Relaxed surfaces of HgPd5 (C2/m)

Miller indices refer to the conventional cell with roughly a = 4.8 Å, b = 8.3 Å, c = 13.6 Å, beta = 90.5°. A slab's termination, or an adsorbate's site, needn't be the most stable one. Unless it was free, the lattice is the bulk crystal's, which may come from another functional.

A (001) slab (3 Hg and 15 Pd atoms), relaxed in RPBE with the first 9 atoms held:
18
Lattice="4.9456 0 0 2.4728 4.2913 0 0 0 25.9967" pbc="T T F"
Hg 4.871 0 5.621
Pd 2.365 1.438 5.982
Pd 4.838 2.853 5.982
Hg 3.132 0 8.345
Pd 5.606 1.418 8.323
Pd 3.133 2.873 8.323
Pd 1.474 0 10.681
Pd 3.978 1.444 10.676
Pd 6.45 2.847 10.676
Pd 4.782 0 12.954
Pd 2.32 1.426 12.956
Pd 4.793 2.866 12.956
Pd 3.129 0 15.236
Pd 5.615 1.422 15.23
Pd 3.142 2.869 15.23
Pd 3.962 1.429 17.514
Pd 6.435 2.862 17.514
Hg 1.491 0 17.776

A (001) slab with H added as an adsorbate (1 H, 9 Hg and 45 Pd atoms), relaxed in RPBE with the first 27 atoms held:
55
Lattice="7.4185 4.2913 0 -7.4185 4.2913 0 0 0 25.9967" pbc="T T F"
Hg -2.547 4.291 5.621
Hg 2.398 4.291 5.621
Hg 7.344 4.291 5.621
Pd 2.365 1.438 5.982
Pd -0.107 2.853 5.982
Pd 4.838 2.853 5.982
Pd -0.107 5.729 5.982
Pd 4.838 5.729 5.982
Pd 2.365 7.144 5.982
Pd 0.661 1.418 8.323
Pd -1.812 2.873 8.323
Pd 3.133 2.873 8.323
Hg -4.286 4.291 8.345
Hg 0.66 4.291 8.345
Hg 5.605 4.291 8.345
Pd -1.812 5.709 8.323
Pd 3.133 5.709 8.323
Pd 0.661 7.164 8.323
Pd -0.968 1.444 10.676
Pd -3.441 2.847 10.676
Pd 1.505 2.847 10.676
Pd -5.944 4.291 10.681
Pd -0.999 4.291 10.681
Pd 3.947 4.291 10.681
Pd -3.441 5.736 10.676
Pd 1.505 5.736 10.676
Pd -0.968 7.138 10.676
Pd 2.34 1.428 12.959
Pd -0.134 2.865 12.951
Pd 4.809 2.868 12.957
Pd -2.617 4.291 12.955
Pd 2.328 4.291 12.952
Pd 7.275 4.291 12.956
Pd -0.134 5.717 12.951
Pd 4.809 5.715 12.957
Pd 2.34 7.155 12.959
Pd 0.696 1.428 15.234
Pd -1.777 2.864 15.232
Pd -4.251 4.291 15.249
Pd 0.696 4.291 15.233
Pd 5.633 4.291 15.246
Pd -1.777 5.719 15.232
Pd 0.696 7.154 15.234
Pd 3.183 2.859 15.254
Pd 3.183 5.723 15.254
Pd -0.967 1.434 17.525
Pd 1.52 2.863 17.526
Pd 1.52 5.72 17.526
Pd -0.967 7.148 17.525
Pd -3.448 2.881 17.578
Pd -3.448 5.702 17.578
Hg -0.917 4.291 17.741
Hg -5.954 4.291 17.757
Hg 3.992 4.291 17.788
H -3.366 4.291 18.573

A (001) slab with H added as an adsorbate (1 H, 9 Hg and 45 Pd atoms), relaxed in RPBE with the first 27 atoms held:
55
Lattice="7.4185 4.2913 0 -7.4185 4.2913 0 0 0 25.9967" pbc="T T F"
Hg -5.924 4.291 5.717
Hg -0.979 4.291 5.717
Hg 3.967 4.291 5.717
Pd -0.981 1.429 5.982
Pd -3.454 2.862 5.982
Pd 1.492 2.862 5.982
Pd -3.454 5.72 5.982
Pd 1.492 5.72 5.982
Pd -0.981 7.154 5.982
Pd 0.671 1.422 8.26
Pd -1.802 2.869 8.26
Pd 3.143 2.869 8.26
Pd -4.289 4.291 8.257
Pd 0.657 4.291 8.257
Pd 5.602 4.291 8.257
Pd -1.802 5.713 8.26
Pd 3.143 5.713 8.26
Pd 0.671 7.161 8.26
Pd 2.315 1.425 10.535
Pd -0.157 2.867 10.535
Pd 4.788 2.867 10.535
Pd -2.63 4.291 10.535
Pd 2.315 4.291 10.535
Pd 7.261 4.291 10.535
Pd -0.157 5.716 10.535
Pd 4.788 5.716 10.535
Pd 2.315 7.158 10.535
Pd -0.978 1.447 12.82
Pd -3.446 2.847 12.816
Pd 1.497 2.847 12.81
Pd -5.951 4.291 12.806
Pd -1.009 4.291 12.817
Pd 3.946 4.291 12.808
Pd -3.446 5.735 12.816
Pd 1.497 5.735 12.81
Pd -0.978 7.136 12.82
Hg -4.285 4.291 15.136
Hg 0.653 4.291 15.132
Pd 0.663 1.421 15.17
Pd -1.824 2.868 15.206
Pd 3.136 2.875 15.164
Hg 5.605 4.291 15.15
Pd -1.824 5.714 15.206
Pd 3.136 5.708 15.164
Pd 0.663 7.162 15.17
Pd 2.421 1.442 17.516
Pd -0.068 2.855 17.528
Pd -0.068 5.728 17.528
Pd 2.421 7.141 17.516
Pd 4.892 2.88 17.609
Pd 4.892 5.702 17.609
Hg -7.4 4.291 17.875
Hg -2.509 4.291 17.901
Hg 2.395 4.291 17.858
H 4.932 4.291 18.626

A (001) slab with H added as an adsorbate (1 H, 9 Hg and 45 Pd atoms), relaxed in RPBE with the first 27 atoms held:
55
Lattice="7.4185 4.2913 0 -7.4185 4.2913 0 0 0 25.9967" pbc="T T F"
Hg -2.547 4.291 5.621
Hg 2.398 4.291 5.621
Hg 7.344 4.291 5.621
Pd 2.365 1.438 5.982
Pd -0.107 2.853 5.982
Pd 4.838 2.853 5.982
Pd -0.107 5.729 5.982
Pd 4.838 5.729 5.982
Pd 2.365 7.144 5.982
Pd 0.661 1.418 8.323
Pd -1.812 2.873 8.323
Pd 3.133 2.873 8.323
Hg -4.286 4.291 8.345
Hg 0.66 4.291 8.345
Hg 5.605 4.291 8.345
Pd -1.812 5.709 8.323
Pd 3.133 5.709 8.323
Pd 0.661 7.164 8.323
Pd -0.968 1.444 10.676
Pd -3.441 2.847 10.676
Pd 1.505 2.847 10.676
Pd -5.944 4.291 10.681
Pd -0.999 4.291 10.681
Pd 3.947 4.291 10.681
Pd -3.441 5.736 10.676
Pd 1.505 5.736 10.676
Pd -0.968 7.138 10.676
Pd 2.328 1.422 12.962
Pd -0.144 2.863 12.962
Pd 4.804 2.863 12.952
Pd -2.626 4.29 12.957
Pd 2.319 4.288 12.961
Pd 7.262 4.286 12.951
Pd -0.148 5.717 12.952
Pd 4.802 5.713 12.956
Pd 2.326 7.154 12.956
Pd 0.684 1.427 15.241
Pd -1.791 2.862 15.237
Pd 3.145 2.862 15.241
Pd -4.275 4.285 15.245
Pd 0.676 4.278 15.248
Pd 5.616 4.289 15.245
Pd -1.794 5.711 15.238
Pd 3.156 5.712 15.237
Pd 0.684 7.15 15.237
Pd -0.948 1.424 17.524
Pd -3.438 2.855 17.526
Pd -3.45 5.731 17.524
Pd 1.499 5.693 17.523
Pd -0.966 7.146 17.527
Pd 1.507 2.849 17.61
Hg -5.906 4.265 17.777
Hg -0.98 4.289 17.776
Hg 3.993 4.296 17.783
H 1.507 2.828 19.163

A (001) slab with S added as an adsorbate (9 Hg, 45 Pd and 1 S atoms), relaxed in RPBE with the first 27 atoms held:
55
Lattice="7.4185 4.2913 0 -7.4185 4.2913 0 0 0 25.9967" pbc="T T F"
Hg -2.547 4.291 5.621
Hg 2.398 4.291 5.621
Hg 7.344 4.291 5.621
Pd 2.365 1.438 5.982
Pd -0.107 2.853 5.982
Pd 4.838 2.853 5.982
Pd -0.107 5.729 5.982
Pd 4.838 5.729 5.982
Pd 2.365 7.144 5.982
Pd 0.661 1.418 8.323
Pd -1.812 2.873 8.323
Pd 3.133 2.873 8.323
Hg -4.286 4.291 8.345
Hg 0.66 4.291 8.345
Hg 5.605 4.291 8.345
Pd -1.812 5.709 8.323
Pd 3.133 5.709 8.323
Pd 0.661 7.164 8.323
Pd -0.968 1.444 10.676
Pd -3.441 2.847 10.676
Pd 1.505 2.847 10.676
Pd -5.944 4.291 10.681
Pd -0.999 4.291 10.681
Pd 3.947 4.291 10.681
Pd -3.441 5.736 10.676
Pd 1.505 5.736 10.676
Pd -0.968 7.138 10.676
Pd 2.32 4.291 12.95
Pd 2.326 1.424 12.954
Pd -0.149 2.867 12.959
Pd 4.802 2.861 12.961
Pd -2.634 4.291 12.955
Pd 7.26 4.291 12.952
Pd -0.149 5.716 12.959
Pd 4.802 5.721 12.961
Pd 2.326 7.159 12.954
Pd 0.674 1.417 15.233
Pd 3.151 2.858 15.222
Pd -4.273 4.291 15.245
Pd 0.671 4.291 15.231
Pd 5.628 4.291 15.243
Pd 3.151 5.724 15.222
Pd 0.674 7.165 15.233
Pd -1.772 2.856 15.259
Pd -1.772 5.727 15.259
Pd 1.487 2.849 17.493
Pd -3.414 2.861 17.51
Pd -3.414 5.721 17.51
Pd 1.487 5.734 17.493
Pd -1.009 1.46 17.572
Pd -1.009 7.123 17.572
Hg 3.895 4.291 17.704
Hg -5.768 4.291 17.799
Hg -0.955 4.291 17.786
S 6.935 4.291 19.268

A (001) slab with S added as an adsorbate (9 Hg, 45 Pd and 1 S atoms), relaxed in RPBE with the first 27 atoms held:
55
Lattice="7.4185 4.2913 0 -7.4185 4.2913 0 0 0 25.9967" pbc="T T F"
Hg -2.547 4.291 5.621
Hg 2.398 4.291 5.621
Hg 7.344 4.291 5.621
Pd 2.365 1.438 5.982
Pd -0.107 2.853 5.982
Pd 4.838 2.853 5.982
Pd -0.107 5.729 5.982
Pd 4.838 5.729 5.982
Pd 2.365 7.144 5.982
Pd 0.661 1.418 8.323
Pd -1.812 2.873 8.323
Pd 3.133 2.873 8.323
Hg -4.286 4.291 8.345
Hg 0.66 4.291 8.345
Hg 5.605 4.291 8.345
Pd -1.812 5.709 8.323
Pd 3.133 5.709 8.323
Pd 0.661 7.164 8.323
Pd -0.968 1.444 10.676
Pd -3.441 2.847 10.676
Pd 1.505 2.847 10.676
Pd -5.944 4.291 10.681
Pd -0.999 4.291 10.681
Pd 3.947 4.291 10.681
Pd -3.441 5.736 10.676
Pd 1.505 5.736 10.676
Pd -0.968 7.138 10.676
Pd 2.327 1.425 12.947
Pd -0.145 2.865 12.962
Pd 4.798 2.863 12.954
Pd -2.627 4.29 12.962
Pd 2.317 4.29 12.952
Pd 7.267 4.294 12.953
Pd -0.146 5.715 12.95
Pd 4.805 5.72 12.954
Pd 2.331 7.158 12.955
Pd 0.667 1.411 15.246
Pd -1.794 2.862 15.242
Pd 3.149 2.859 15.211
Pd 0.667 4.296 15.241
Pd 5.623 4.299 15.228
Pd -1.786 5.715 15.234
Pd 3.16 5.724 15.223
Pd 0.683 7.157 15.218
Pd -4.278 4.273 15.254
Pd 1.508 2.849 17.497
Pd -3.453 5.718 17.497
Pd 1.535 5.74 17.489
Pd -0.962 7.19 17.49
Pd -0.942 1.438 17.582
Pd -3.447 2.888 17.579
Hg 3.953 4.245 17.707
Hg -5.912 4.293 17.772
Hg -0.892 4.427 17.831
S -2 2.5 19.319

A (001) slab with S added as an adsorbate (9 Hg, 45 Pd and 1 S atoms), relaxed in RPBE with the first 27 atoms held:
55
Lattice="7.4185 4.2913 0 -7.4185 4.2913 0 0 0 25.9967" pbc="T T F"
Hg -5.924 4.291 5.717
Hg -0.979 4.291 5.717
Hg 3.967 4.291 5.717
Pd -0.981 1.429 5.982
Pd -3.454 2.862 5.982
Pd 1.492 2.862 5.982
Pd -3.454 5.72 5.982
Pd 1.492 5.72 5.982
Pd -0.981 7.154 5.982
Pd 0.671 1.422 8.26
Pd -1.802 2.869 8.26
Pd 3.143 2.869 8.26
Pd -4.289 4.291 8.257
Pd 0.657 4.291 8.257
Pd 5.602 4.291 8.257
Pd -1.802 5.713 8.26
Pd 3.143 5.713 8.26
Pd 0.671 7.161 8.26
Pd 2.315 1.425 10.535
Pd -0.157 2.867 10.535
Pd 4.788 2.867 10.535
Pd -2.63 4.291 10.535
Pd 2.315 4.291 10.535
Pd 7.261 4.291 10.535
Pd -0.157 5.716 10.535
Pd 4.788 5.716 10.535
Pd 2.315 7.158 10.535
Pd -0.975 1.439 12.809
Pd -3.449 2.848 12.807
Pd 1.497 2.847 12.805
Pd -5.938 4.288 12.811
Pd -1.006 4.291 12.807
Pd 3.945 4.29 12.812
Pd -3.446 5.731 12.816
Pd 1.499 5.738 12.819
Pd -0.972 7.137 12.82
Hg 0.649 4.287 15.125
Hg 5.601 4.294 15.139
Pd 0.664 1.408 15.155
Pd -1.816 2.849 15.161
Pd 3.126 2.859 15.159
Hg -4.265 4.274 15.164
Pd -1.814 5.703 15.175
Pd 3.13 5.709 15.168
Pd 0.675 7.173 15.185
Pd 2.355 1.39 17.497
Pd -0.15 2.84 17.483
Pd 4.842 2.86 17.487
Pd -0.12 5.733 17.486
Pd 4.811 5.68 17.585
Pd 2.293 7.094 17.563
Hg 2.336 4.179 17.818
Hg 7.321 4.294 17.875
Hg -2.469 4.467 18.115
S -3.632 2.542 19.32
